Relaxed point defects in Hf3ZrO8 (P-1)

Each is one defect in a periodic cell, named by the atoms that it adds and removes. Nearby atoms may have rearranged, and its site needn't be the most stable one. Unless it was free, the lattice is the bulk crystal's, which may come from another functional.

One interstitial C atom (CHf48O128Zr16, charge +1, atomic moments summing to 0.7 μB), loosely relaxed in r2SCAN:
193
Lattice="-8.469 10.4936 0.0014 -10.2303 0.0445 10.3886 10.2664 -0.026 10.3815" pbc="T T T"
O -8.344 10.372 1.239
O -4 5.123 1.319
O -5.865 8.55 1.567
O -1.614 3.405 1.716
Hf -0.919 1.505 2.359
Hf -5.125 6.746 2.355
Zr -3.348 3.714 2.817
Zr -7.479 9.046 2.774
O -2.597 1.807 3.485
O -6.807 7.07 3.458
O -0.263 0.142 3.86
O -4.926 2.742 3.949
O 0.289 2.707 3.94
O -4.461 5.365 3.864
O -9.156 8.001 3.933
O -4.051 7.987 3.926
O -2.133 4.434 4.314
O -7.261 4.474 4.323
O -11.515 9.701 4.333
O -6.491 9.57 4.544
Hf -7.998 6.386 4.949
Hf -3.786 1.102 4.983
Hf -2.896 6.325 4.976
Hf 1.27 1.023 5.07
Hf -0.429 4.136 5.406
Hf -5.56 4.171 5.414
Hf -9.791 9.396 5.385
Hf -4.683 9.379 5.422
O 3.08 0.85 5.979
O -1.173 6.03 6.049
O -2.066 0.81 6.062
O -6.292 6.079 6.06
O -3.524 7.75 6.435
O -4.42 2.525 6.458
O 0.699 2.494 6.46
O -3.972 5.123 6.527
O 1.145 5.089 6.513
O -9.089 5.151 6.534
O -8.634 7.783 6.451
O -13.339 10.391 6.539
O -8.22 10.382 6.541
O -3.094 10.357 6.529
O -1.618 3.448 6.909
O 3.51 3.428 6.916
O -6.748 3.461 6.917
O -10.972 8.704 6.903
O -0.728 8.663 6.901
O -5.802 8.727 6.995
Zr -0.889 1.534 7.583
Zr 4.244 1.51 7.566
Zr -6.008 1.553 7.578
Zr -10.221 6.795 7.568
Zr -5.103 6.78 7.58
Zr 0.01 6.752 7.567
Hf -3.328 3.735 8.013
Hf 1.797 3.704 8.018
Hf -8.447 3.752 8.018
Hf -2.447 8.949 8.005
Hf -12.67 8.983 7.996
Hf -7.556 8.967 8.032
O -2.603 1.846 8.67
O 2.513 1.802 8.655
O -11.952 7.106 8.679
O -6.831 7.087 8.683
O -1.707 7.065 8.672
O -7.706 1.882 8.754
O -5.355 0.141 9.08
O -0.22 0.115 9.067
O 4.886 0.096 9.057
O 0.23 2.749 9.14
O 5.345 2.727 9.116
O -10.045 2.781 9.119
O -4.894 2.768 9.143
O 0.682 5.347 9.057
O -9.567 5.376 9.07
O -4.445 5.366 9.069
O -14.252 8.019 9.125
O -9.128 8.012 9.141
O -3.995 7.99 9.145
O 1.123 7.977 9.115
O -2.131 4.449 9.505
O 2.99 4.422 9.494
O -12.381 4.479 9.494
O -7.249 4.48 9.505
O -11.494 9.72 9.494
O -6.386 9.688 9.531
O -1.269 9.684 9.482
O -16.599 9.796 9.486
Hf -9.028 1.139 10.105
Hf -3.753 1.107 10.147
Hf 1.35 1.089 10.179
Hf 6.452 1.071 10.159
Hf -2.87 6.339 10.182
Hf 2.239 6.317 10.179
Hf -13.125 6.359 10.166
Hf -8.003 6.36 10.17
Hf -14.888 9.369 10.544
Hf 4.692 4.117 10.597
Hf -10.694 4.185 10.595
Hf -5.545 4.179 10.596
Hf -0.417 4.156 10.601
Hf 0.42 9.346 10.589
Hf -9.783 9.413 10.602
Hf -4.663 9.392 10.605
O -2.074 0.8 11.279
O 3.049 0.785 11.278
O 8.137 0.774 11.265
O -6.312 6.039 11.291
O -1.171 6.036 11.279
O 3.939 5.974 11.272
O -11.423 6.061 11.274
O -7.404 0.82 11.513
O -9.566 2.528 11.621
O -4.357 2.516 11.625
O 0.694 2.483 11.643
O 5.812 2.469 11.632
O -8.674 7.75 11.642
O -3.546 7.732 11.645
O 1.577 7.719 11.624
O -13.764 7.771 11.624
O -3.987 5.142 11.719
O 1.141 5.119 11.713
O -9.111 5.154 11.708
O -13.415 10.435 11.695
O -8.231 10.38 11.717
O -3.11 10.366 11.713
O -6.694 3.38 12.101
O -1.584 3.421 12.105
O 3.519 3.387 12.095
O -0.734 8.639 12.091
O -10.974 8.679 12.088
O -5.841 8.651 12.102
C -7.912 0.481 12.805
Hf -0.867 1.528 12.765
Hf 4.249 1.511 12.762
Hf -5.773 1.59 12.801
Hf -10.241 6.804 12.762
Hf -5.103 6.775 12.769
Hf 0.038 6.777 12.77
Zr -8.463 3.775 13.144
Zr 1.806 3.712 13.205
Zr -3.275 3.759 13.21
Zr -12.684 8.983 13.21
Zr -7.553 8.968 13.207
Zr -2.443 8.954 13.205
O -7.754 1.613 13.66
O -2.591 1.816 13.861
O 2.546 1.799 13.876
O -6.823 7.038 13.868
O -1.691 7.046 13.869
O -11.948 7.085 13.864
O -0.222 0.127 14.249
O -9.579 5.392 14.231
O 4.898 0.116 14.257
O -5.302 0.153 14.266
O -4.908 2.748 14.314
O 0.213 2.732 14.332
O -4.45 5.373 14.256
O 0.68 5.37 14.254
O -9.148 7.983 14.325
O -4.029 7.975 14.334
O -7.269 4.38 14.695
O -2.109 4.458 14.715
O -11.477 9.699 14.708
O -6.361 9.691 14.712
Hf -3.743 1.098 15.383
Hf 1.357 1.09 15.36
Hf -8.012 6.335 15.358
Hf -2.869 6.346 15.363
Hf -5.542 4.168 15.804
Hf -0.389 4.167 15.801
Hf -9.763 9.398 15.797
Hf -4.648 9.404 15.799
O -2.047 0.8 16.44
O -6.3 6.04 16.438
O 3.06 0.795 16.471
O -1.158 6.05 16.456
O -4.396 2.536 16.817
O 0.738 2.517 16.839
O -8.62 7.765 16.824
O -3.504 7.76 16.838
O -3.966 5.131 16.904
O -8.191 10.37 16.9
O -1.607 3.45 17.275
O -5.836 8.681 17.288
Zr -0.879 1.544 17.927
Zr -5.102 6.769 17.944
Hf -3.314 3.73 18.388
Hf -7.538 8.974 18.392
O -2.592 1.849 19.047
O -6.799 7.108 19.081
O -0.227 0.123 19.403
O -4.425 5.369 19.441

One interstitial C atom (CHf48O128Zr16, charge +3, atomic moments summing to 0.7 μB), loosely relaxed in r2SCAN:
193
Lattice="-8.469 10.4936 0.0014 -10.2303 0.0445 10.3886 10.2664 -0.026 10.3815" pbc="T T T"
O -4.001 5.126 1.334
O -8.28 10.356 1.315
O -1.577 3.306 1.675
O -5.861 8.655 1.713
Hf -1.034 1.405 2.363
Hf -5.134 6.769 2.385
Zr -3.346 3.715 2.809
Zr -7.589 8.939 2.812
O -2.615 1.793 3.502
O -6.838 7.045 3.485
O 0.338 2.647 3.771
O -0.261 0.102 3.871
O -4.918 2.743 3.94
O -4.449 5.359 3.868
O -9.176 7.97 3.947
O -4.043 7.967 3.945
O -2.068 4.45 4.251
O -7.272 4.45 4.332
O -11.513 9.695 4.327
O -6.384 9.673 4.33
Hf -3.813 1.089 5.004
Hf -8.028 6.338 4.985
Hf -2.898 6.326 4.977
Hf 1.312 0.987 5.077
Hf -5.567 4.161 5.415
Hf -0.381 4.214 5.365
Hf -9.812 9.393 5.409
Hf -4.658 9.383 5.403
O 3.076 0.833 5.999
O -1.149 6.028 6.039
O -2.066 0.804 6.057
O -6.304 6.057 6.072
O -4.419 2.527 6.445
O 0.694 2.534 6.365
O -3.52 7.752 6.438
O -9.105 5.133 6.534
O -3.961 5.127 6.511
O 1.165 5.138 6.539
O -8.648 7.776 6.454
O -13.341 10.392 6.527
O -8.2 10.377 6.523
O -3.103 10.364 6.518
O -6.752 3.455 6.922
O -1.593 3.471 6.859
O -10.991 8.703 6.904
O -5.846 8.71 6.911
O -0.745 8.671 6.903
O 3.537 3.449 6.961
Zr -6.009 1.537 7.566
Zr 4.247 1.522 7.578
Zr -0.879 1.555 7.556
Zr -10.258 6.796 7.551
Zr -5.1 6.786 7.557
Zr -0.007 6.772 7.606
Hf -8.451 3.724 8.031
Hf -3.296 3.731 7.972
Hf 1.808 3.712 8.03
Hf -12.69 8.989 8.012
Hf -7.557 8.974 8.02
Hf -2.454 8.961 8.001
O 2.501 1.806 8.645
O -2.583 1.853 8.644
O -7.725 1.845 8.688
O -11.965 7.111 8.687
O -6.797 7.111 8.711
O -1.726 7.066 8.659
O -0.214 0.118 9.049
O -9.585 5.387 9.044
O -5.33 0.132 9.063
O 4.887 0.098 9.056
O 5.34 2.724 9.136
O -4.873 2.757 9.105
O 0.23 2.754 9.117
O 0.675 5.345 9.066
O -4.454 5.369 9.055
O -14.257 8.035 9.144
O -9.13 8.013 9.123
O -4.009 7.997 9.134
O 1.109 7.967 9.14
O -9.977 2.764 9.339
O 2.978 4.419 9.52
O -12.387 4.523 9.505
O -7.242 4.493 9.491
O -2.139 4.451 9.491
O -16.603 9.735 9.521
O -11.48 9.717 9.491
O -6.38 9.697 9.51
O -1.263 9.671 9.482
Hf -3.741 1.101 10.139
Hf -8.062 6.388 10.092
Hf -8.855 1.066 10.19
Hf 1.342 1.091 10.17
Hf 6.432 1.063 10.159
Hf -2.869 6.34 10.161
Hf 2.239 6.311 10.186
Hf -13.168 6.398 10.175
Hf -5.487 4.146 10.511
Hf -0.426 4.148 10.598
Hf 4.692 4.125 10.612
Hf -10.746 4.251 10.607
Hf 0.44 9.342 10.581
Hf -14.889 9.423 10.615
Hf -9.784 9.428 10.594
Hf -4.676 9.398 10.597
O 8.118 0.713 11.263
O -7.152 0.819 11.279
O -2.047 0.82 11.252
O 3.043 0.778 11.275
O -1.181 6.037 11.264
O 3.949 6.01 11.279
O -11.485 6.09 11.319
O -6.454 5.913 11.443
O -4.39 2.495 11.611
O 0.68 2.487 11.634
O 5.823 2.468 11.641
O -9.166 5.223 11.637
O -3.532 7.744 11.627
O 1.575 7.703 11.644
O -8.681 7.759 11.63
O 1.126 5.113 11.719
O -4.022 5.171 11.689
O -13.794 7.787 11.652
O -13.318 10.417 11.711
O -8.221 10.38 11.72
O -3.118 10.364 11.714
O -9.362 2.399 11.956
O -6.612 3.408 12.085
O -1.604 3.432 12.106
O 3.519 3.388 12.105
O -5.861 8.597 12.087
O -0.715 8.636 12.102
O -10.96 8.719 12.116
Hf -5.908 1.533 12.718
Hf -0.877 1.539 12.765
Hf 4.239 1.509 12.767
Hf 0.008 6.744 12.77
Hf -5.016 6.81 12.77
Hf -10.286 6.851 12.778
Zr -7.649 4.868 12.956
C -8.869 2.62 13.218
Zr -3.31 3.73 13.207
Zr 1.795 3.701 13.209
Zr -12.692 9.01 13.219
Zr -7.592 8.978 13.182
Zr -2.428 8.962 13.2
O -7.897 1.793 13.688
O -6.925 6.825 13.768
O -2.601 1.819 13.856
O 2.529 1.775 13.868
O -1.722 7.031 13.855
O -11.938 7.12 13.898
O -0.23 0.146 14.245
O -5.375 0.164 14.235
O -4.471 5.368 14.238
O -9.478 5.489 14.231
O 4.893 0.105 14.255
O -4.937 2.744 14.324
O 0.659 5.35 14.258
O -4.057 7.963 14.31
O 0.21 2.726 14.352
O -9.111 8.04 14.369
O -2.151 4.429 14.74
O -6.394 9.625 14.714
O -11.507 9.738 14.726
O -7.251 4.423 14.854
Hf -3.772 1.123 15.371
Hf 1.341 1.082 15.372
Hf -2.879 6.333 15.375
Hf -8.02 6.414 15.522
Hf -0.414 4.147 15.813
Hf -5.508 4.169 15.842
Hf -9.786 9.448 15.811
Hf -4.664 9.397 15.802
O 3.063 0.788 16.437
O -1.166 6.049 16.435
O -6.249 6.11 16.445
O -2.059 0.845 16.466
O -4.382 2.542 16.843
O -3.511 7.774 16.824
O 0.723 2.505 16.881
O -3.948 5.143 16.93
O -8.642 7.815 16.892
O -8.206 10.384 16.917
O -1.579 3.465 17.347
O -5.835 8.715 17.32
Zr -0.873 1.532 17.982
Zr -5.088 6.8 17.983
Hf -3.314 3.736 18.408
Hf -7.547 8.987 18.411
O -2.581 1.862 19.094
O -6.822 7.1 19.074
O -0.185 0.115 19.453
O -4.44 5.372 19.461
